Relaxed structures from a DFT study of CH4 adsorbed on chlorinated monoclinic HfO2(-111), with 2.3 terminal Cl and 6.9 bridging Cl per nm²

They can include metastable forms and reference structures, such as a clean host or a free molecule. Learned potentials proposed many of the starting structures, and made any amorphous part.

A slab (CCl24H4Hf36O60), relaxed in r2SCAN+rVV10 with the first 42 atoms held:
125
Lattice="11.8704 0 0 -4.9449 11.0328 0 0 0 28" pbc="T T F"
Cl 4.511 2.11 5
Cl -1.092 5.788 5.001
Cl 5.171 9.465 5
Cl -0.351 2.509 5.469
Cl 5.913 6.187 5.468
Cl 0.31 9.863 5.469
Cl 7.944 3.608 5.684
Cl 2.34 7.286 5.684
Cl -3.265 10.963 5.684
Cl 7.888 0.628 5.99
Cl 2.283 4.305 5.99
Cl -3.322 7.982 5.99
O 10.39 0.469 7.192
Hf 9.594 2.335 7.177
O 4.785 4.146 7.191
Hf 3.989 6.012 7.177
O -0.821 7.824 7.192
Hf -1.616 9.69 7.177
Hf 3.752 2.41 7.281
Hf -1.853 6.087 7.281
Hf 4.412 9.765 7.281
O 4.139 0.48 7.472
O -1.466 4.158 7.473
O 4.799 7.835 7.473
Hf 6.124 0.074 7.667
Hf 0.519 3.752 7.667
Hf 6.784 7.429 7.666
O 1.78 2.051 7.759
O 8.045 5.729 7.76
O 2.44 9.406 7.759
Hf 0.452 0.42 7.875
Hf 6.717 4.098 7.874
Hf 1.112 7.775 7.874
O 5.896 2.092 8.122
O 0.29 5.77 8.122
O 6.556 9.447 8.122
O -0.585 2.196 8.509
O 5.681 5.873 8.509
O 0.076 9.551 8.509
O 8.383 2.891 8.671
O 2.777 6.569 8.671
O -2.828 10.246 8.671
O 3.76 2.921 9.388
O -1.846 6.599 9.389
O 4.42 10.276 9.388
O 6.624 0.19 9.748
O 1.019 3.868 9.748
O 7.284 7.545 9.747
O 0.229 0.289 9.986
O 6.495 3.967 9.985
O 0.889 7.644 9.986
Hf 5.438 2.032 10.284
Hf -0.167 5.71 10.284
Hf 6.098 9.387 10.284
O 4.192 0.409 10.45
O -1.413 4.087 10.451
O 4.852 7.764 10.451
Hf -0.273 2.315 10.623
Hf 5.993 5.993 10.623
Hf 0.387 9.67 10.622
Hf 8.528 3.477 10.667
Hf 2.922 7.154 10.667
Hf -2.683 10.832 10.667
O 9.672 1.692 10.829
O 4.067 5.369 10.828
O -1.538 9.046 10.829
Hf 8.43 0.062 10.981
Hf 2.824 3.739 10.982
Hf -2.781 7.417 10.982
O 1.755 1.819 11.296
O 8.02 5.497 11.296
O 2.415 9.174 11.295
O 7.239 1.909 11.516
O 1.633 5.585 11.517
O -3.972 9.263 11.516
O 4.497 2.842 11.884
O -1.109 6.52 11.884
O 5.157 10.198 11.883
O -0.123 2.905 12.643
O 6.143 6.583 12.642
O 0.537 10.26 12.642
O 8.845 3.587 12.751
O 3.239 7.262 12.751
O -2.365 10.941 12.751
O 7.975 0.001 13.144
O 2.371 3.678 13.146
O -3.235 7.356 13.147
Hf 1.547 1.677 13.413
Hf 7.813 5.356 13.412
Hf 2.207 9.032 13.411
O 0.207 0.058 13.506
O 6.473 3.737 13.506
O 0.868 7.412 13.508
Hf 7.732 2.023 13.57
Hf 2.127 5.699 13.572
Hf -3.479 9.378 13.572
O 9.716 1.623 13.809
O 4.112 5.299 13.809
O -1.494 8.978 13.809
Hf 4.501 3.368 13.991
Hf -1.105 7.047 13.993
Hf 5.159 10.724 13.991
O 3.464 1.628 14.116
Hf -1.354 3.443 14.137
O -2.142 5.307 14.117
Hf 4.912 7.12 14.136
O 4.124 8.983 14.111
Hf -0.693 10.798 14.138
Cl 5.986 1.469 15.262
Cl 0.381 5.144 15.267
Cl 6.643 8.824 15.266
Cl 0.311 2.165 15.607
Cl 6.579 5.845 15.606
Cl 0.978 9.523 15.602
Cl 8.59 3.259 15.811
Cl 2.986 6.937 15.811
Cl -2.626 10.614 15.806
Cl 3.779 3.666 16.287
Cl -1.817 7.347 16.29
Cl 4.431 11.018 16.285
H 4.367 1.112 17.944
H 5.923 0.323 18.308
H -0.52 10.396 18.288
C 4.857 0.334 18.528
H 4.709 0.54 19.586

A slab (CCl24H4Hf36O60), relaxed in r2SCAN+rVV10 with the first 42 atoms held:
125
Lattice="11.8704 0 0 -4.9449 11.0328 0 0 0 28" pbc="T T F"
Cl 4.511 2.11 5
Cl -1.092 5.788 5.001
Cl 5.171 9.465 5
Cl -0.351 2.509 5.469
Cl 5.913 6.187 5.468
Cl 0.31 9.863 5.469
Cl 7.944 3.608 5.684
Cl 2.34 7.286 5.684
Cl -3.265 10.963 5.684
Cl 7.888 0.628 5.99
Cl 2.283 4.305 5.99
Cl -3.322 7.982 5.99
O 10.39 0.469 7.192
Hf 9.594 2.335 7.177
O 4.785 4.146 7.191
Hf 3.989 6.012 7.177
O -0.821 7.824 7.192
Hf -1.616 9.69 7.177
Hf 3.752 2.41 7.281
Hf -1.853 6.087 7.281
Hf 4.412 9.765 7.281
O 4.139 0.48 7.472
O -1.466 4.158 7.473
O 4.799 7.835 7.473
Hf 6.124 0.074 7.667
Hf 0.519 3.752 7.667
Hf 6.784 7.429 7.666
O 1.78 2.051 7.759
O 8.045 5.729 7.76
O 2.44 9.406 7.759
Hf 0.452 0.42 7.875
Hf 6.717 4.098 7.874
Hf 1.112 7.775 7.874
O 5.896 2.092 8.122
O 0.29 5.77 8.122
O 6.556 9.447 8.122
O -0.585 2.196 8.509
O 5.681 5.873 8.509
O 0.076 9.551 8.509
O 8.383 2.891 8.671
O 2.777 6.569 8.671
O -2.828 10.246 8.671
O 3.759 2.921 9.388
O -1.845 6.598 9.389
O 4.42 10.276 9.388
O 6.624 0.19 9.748
O 1.019 3.868 9.748
O 7.284 7.545 9.748
O 0.229 0.289 9.986
O 6.495 3.967 9.985
O 0.89 7.644 9.986
Hf 5.438 2.032 10.284
Hf -0.167 5.71 10.284
Hf 6.099 9.387 10.284
O 4.192 0.409 10.451
O -1.413 4.087 10.451
O 4.852 7.764 10.451
Hf -0.273 2.316 10.623
Hf 5.993 5.993 10.623
Hf 0.388 9.67 10.622
Hf 8.528 3.477 10.667
Hf 2.923 7.154 10.667
Hf -2.682 10.832 10.667
O 9.672 1.691 10.829
O 4.067 5.369 10.829
O -1.538 9.046 10.828
Hf 8.43 0.061 10.981
Hf 2.824 3.739 10.982
Hf -2.781 7.417 10.982
O 1.754 1.82 11.296
O 8.02 5.497 11.295
O 2.415 9.174 11.296
O 7.238 1.909 11.516
O 1.633 5.586 11.517
O -3.972 9.263 11.517
O 4.497 2.842 11.884
O -1.108 6.52 11.885
O 5.158 10.198 11.884
O -0.124 2.905 12.643
O 6.143 6.583 12.643
O 0.537 10.258 12.642
O 8.846 3.586 12.75
O 3.239 7.263 12.752
O -2.366 10.94 12.751
O 7.976 0.001 13.145
O 2.37 3.679 13.146
O -3.234 7.356 13.146
Hf 1.546 1.678 13.412
Hf 7.813 5.355 13.412
Hf 2.207 9.033 13.413
O 0.208 0.058 13.509
O 6.474 3.738 13.506
O 0.868 7.413 13.51
Hf 7.732 2.023 13.569
Hf 2.127 5.7 13.572
Hf -3.478 9.377 13.572
O 9.716 1.622 13.81
O 4.111 5.3 13.81
O -1.494 8.977 13.809
Hf 4.5 3.368 13.991
Hf -1.106 7.046 13.993
Hf 5.16 10.724 13.991
O 3.461 1.629 14.115
Hf -1.354 3.443 14.139
O -2.142 5.306 14.117
Hf 4.912 7.121 14.138
O 4.123 8.984 14.116
Hf -0.694 10.799 14.136
Cl 5.983 1.467 15.253
Cl 0.381 5.144 15.268
Cl 6.646 8.822 15.267
Cl 0.313 2.168 15.608
Cl 6.581 5.845 15.606
Cl 0.975 9.527 15.608
Cl 8.588 3.254 15.813
Cl 2.986 6.936 15.812
Cl -2.617 10.615 15.813
Cl 3.79 3.662 16.289
Cl -1.822 7.343 16.288
Cl 4.446 11.018 16.289
H 7.08 0.856 18.148
H 6.186 2.389 18.301
H 5.318 0.845 18.419
C 6.252 1.359 18.645
H 6.414 1.347 19.721

A slab (CCl24H4Hf36O60), relaxed in r2SCAN+rVV10 with the first 42 atoms held:
125
Lattice="11.8704 0 0 -4.9449 11.0328 0 0 0 28" pbc="T T F"
Cl 4.511 2.11 5
Cl -1.092 5.788 5.001
Cl 5.171 9.465 5
Cl -0.351 2.509 5.469
Cl 5.913 6.187 5.468
Cl 0.31 9.863 5.469
Cl 7.944 3.608 5.684
Cl 2.34 7.286 5.684
Cl -3.265 10.963 5.684
Cl 7.888 0.628 5.99
Cl 2.283 4.305 5.99
Cl -3.322 7.982 5.99
O 10.39 0.469 7.192
Hf 9.594 2.335 7.177
O 4.785 4.146 7.191
Hf 3.989 6.012 7.177
O -0.821 7.824 7.192
Hf -1.616 9.69 7.177
Hf 3.752 2.41 7.281
Hf -1.853 6.087 7.281
Hf 4.412 9.765 7.281
O 4.139 0.48 7.472
O -1.466 4.158 7.473
O 4.799 7.835 7.473
Hf 6.124 0.074 7.667
Hf 0.519 3.752 7.667
Hf 6.784 7.429 7.666
O 1.78 2.051 7.759
O 8.045 5.729 7.76
O 2.44 9.406 7.759
Hf 0.452 0.42 7.875
Hf 6.717 4.098 7.874
Hf 1.112 7.775 7.874
O 5.896 2.092 8.122
O 0.29 5.77 8.122
O 6.556 9.447 8.122
O -0.585 2.196 8.509
O 5.681 5.873 8.509
O 0.076 9.551 8.509
O 8.383 2.891 8.671
O 2.777 6.569 8.671
O -2.828 10.246 8.671
O 3.76 2.921 9.388
O -1.845 6.598 9.388
O 4.419 10.276 9.388
O 6.624 0.19 9.748
O 1.019 3.868 9.748
O 7.284 7.545 9.747
O 0.229 0.289 9.985
O 6.495 3.966 9.985
O 0.889 7.644 9.985
Hf 5.438 2.033 10.284
Hf -0.167 5.71 10.284
Hf 6.098 9.387 10.283
O 4.192 0.409 10.45
O -1.414 4.087 10.452
O 4.851 7.764 10.451
Hf -0.273 2.315 10.623
Hf 5.993 5.992 10.622
Hf 0.387 9.67 10.622
Hf 8.528 3.476 10.667
Hf 2.922 7.154 10.667
Hf -2.683 10.833 10.666
O 9.672 1.691 10.829
O 4.067 5.369 10.828
O -1.538 9.047 10.828
Hf 8.429 0.061 10.982
Hf 2.824 3.739 10.982
Hf -2.781 7.416 10.981
O 1.754 1.82 11.295
O 8.02 5.497 11.295
O 2.414 9.175 11.296
O 7.238 1.908 11.517
O 1.633 5.585 11.517
O -3.972 9.264 11.515
O 4.497 2.843 11.884
O -1.108 6.521 11.884
O 5.157 10.197 11.883
O -0.123 2.905 12.643
O 6.142 6.58 12.642
O 0.536 10.26 12.643
O -2.365 10.942 12.75
O 8.844 3.585 12.751
O 3.238 7.263 12.751
O 7.975 0.001 13.146
O 2.37 3.678 13.146
O -3.235 7.355 13.144
Hf 1.547 1.678 13.412
Hf 7.812 5.355 13.412
Hf 2.206 9.033 13.412
O 0.208 0.06 13.505
O 6.473 3.735 13.509
O 0.867 7.413 13.509
Hf 7.731 2.022 13.572
Hf 2.126 5.699 13.572
Hf -3.479 9.378 13.568
O 9.716 1.622 13.81
O 4.111 5.3 13.809
O -1.494 8.977 13.809
Hf 4.499 3.369 13.993
Hf -1.107 7.046 13.992
Hf 5.16 10.723 13.991
O 3.463 1.628 14.116
Hf -1.354 3.443 14.137
O -2.142 5.306 14.113
Hf 4.911 7.122 14.136
O 4.12 8.984 14.114
Hf -0.694 10.798 14.138
Cl 5.985 1.466 15.268
Cl 0.379 5.147 15.268
Cl 6.644 8.82 15.251
Cl 0.314 2.168 15.606
Cl 6.578 5.846 15.607
Cl 0.971 9.521 15.607
Cl 8.591 3.259 15.812
Cl 2.988 6.937 15.813
Cl -2.623 10.612 15.811
Cl 3.78 3.665 16.287
Cl -1.833 7.341 16.286
Cl 4.45 11.015 16.29
H 7.452 7.82 18.127
H 5.755 8.35 18.28
H 7.068 9.543 18.346
C 6.778 8.526 18.609
H 6.836 8.402 19.688

A slab (CCl24H4Hf36O60), relaxed in r2SCAN+rVV10 with the first 42 atoms held:
125
Lattice="11.8704 0 0 -4.9449 11.0328 0 0 0 28" pbc="T T F"
Cl 4.511 2.11 5
Cl -1.092 5.788 5.001
Cl 5.171 9.465 5
Cl -0.351 2.509 5.469
Cl 5.913 6.187 5.468
Cl 0.31 9.863 5.469
Cl 7.944 3.608 5.684
Cl 2.34 7.286 5.684
Cl -3.265 10.963 5.684
Cl 7.888 0.628 5.99
Cl 2.283 4.305 5.99
Cl -3.322 7.982 5.99
O 10.39 0.469 7.192
Hf 9.594 2.335 7.177
O 4.785 4.146 7.191
Hf 3.989 6.012 7.177
O -0.821 7.824 7.192
Hf -1.616 9.69 7.177
Hf 3.752 2.41 7.281
Hf -1.853 6.087 7.281
Hf 4.412 9.765 7.281
O 4.139 0.48 7.472
O -1.466 4.158 7.473
O 4.799 7.835 7.473
Hf 6.124 0.074 7.667
Hf 0.519 3.752 7.667
Hf 6.784 7.429 7.666
O 1.78 2.051 7.759
O 8.045 5.729 7.76
O 2.44 9.406 7.759
Hf 0.452 0.42 7.875
Hf 6.717 4.098 7.874
Hf 1.112 7.775 7.874
O 5.896 2.092 8.122
O 0.29 5.77 8.122
O 6.556 9.447 8.122
O -0.585 2.196 8.509
O 5.681 5.873 8.509
O 0.076 9.551 8.509
O 8.383 2.891 8.671
O 2.777 6.569 8.671
O -2.828 10.246 8.671
O 3.759 2.921 9.389
O -1.846 6.598 9.389
O 4.419 10.276 9.388
O 6.624 0.19 9.748
O 1.019 3.868 9.748
O 7.284 7.545 9.748
O 0.229 0.289 9.986
O 6.495 3.967 9.985
O 0.889 7.644 9.986
Hf 5.438 2.032 10.284
Hf -0.167 5.71 10.284
Hf 6.098 9.387 10.284
O 4.192 0.409 10.451
O -1.413 4.087 10.452
O 4.851 7.764 10.451
Hf -0.273 2.315 10.623
Hf 5.992 5.992 10.622
Hf 0.387 9.67 10.622
Hf 8.528 3.477 10.667
Hf 2.922 7.154 10.667
Hf -2.683 10.832 10.667
O 9.672 1.692 10.829
O 4.067 5.369 10.828
O -1.538 9.046 10.829
Hf 8.429 0.062 10.981
Hf 2.824 3.739 10.982
Hf -2.781 7.417 10.982
O 1.754 1.82 11.296
O 8.02 5.497 11.296
O 2.415 9.175 11.295
O 7.238 1.909 11.517
O 1.633 5.585 11.518
O -3.972 9.263 11.516
O 4.497 2.843 11.884
O -1.109 6.52 11.885
O 5.156 10.198 11.883
O -0.123 2.905 12.643
O 6.143 6.582 12.643
O 0.537 10.26 12.642
O -2.366 10.94 12.749
O 8.845 3.587 12.751
O 3.239 7.262 12.751
O 7.975 0.001 13.145
O 2.37 3.677 13.146
O -3.235 7.356 13.147
Hf 1.547 1.676 13.413
Hf 7.813 5.355 13.412
Hf 2.207 9.032 13.411
O 0.205 0.058 13.504
O 6.473 3.736 13.508
O 0.868 7.412 13.508
Hf 7.732 2.022 13.572
Hf 2.126 5.699 13.572
Hf -3.479 9.378 13.571
O 9.716 1.623 13.809
O 4.111 5.299 13.808
O -1.494 8.977 13.807
Hf 4.5 3.368 13.991
Hf -1.105 7.047 13.992
Hf 5.159 10.724 13.991
O 3.465 1.628 14.113
Hf -1.354 3.443 14.137
O -2.142 5.307 14.117
Hf 4.911 7.12 14.136
O 4.124 8.983 14.112
Hf -0.693 10.797 14.137
Cl 5.985 1.468 15.266
Cl 0.38 5.145 15.267
Cl 6.643 8.822 15.265
Cl 0.311 2.167 15.607
Cl 6.578 5.844 15.607
Cl 0.977 9.523 15.603
Cl 8.59 3.258 15.812
Cl 2.986 6.937 15.811
Cl -2.632 10.615 15.799
Cl 3.774 3.666 16.285
Cl -1.818 7.35 16.29
Cl 4.438 11.019 16.286
H 4.301 1.101 17.889
H -0.481 10.373 18.16
C 4.322 0.309 18.637
H 3.375 0.307 19.174
H 5.137 0.493 19.335
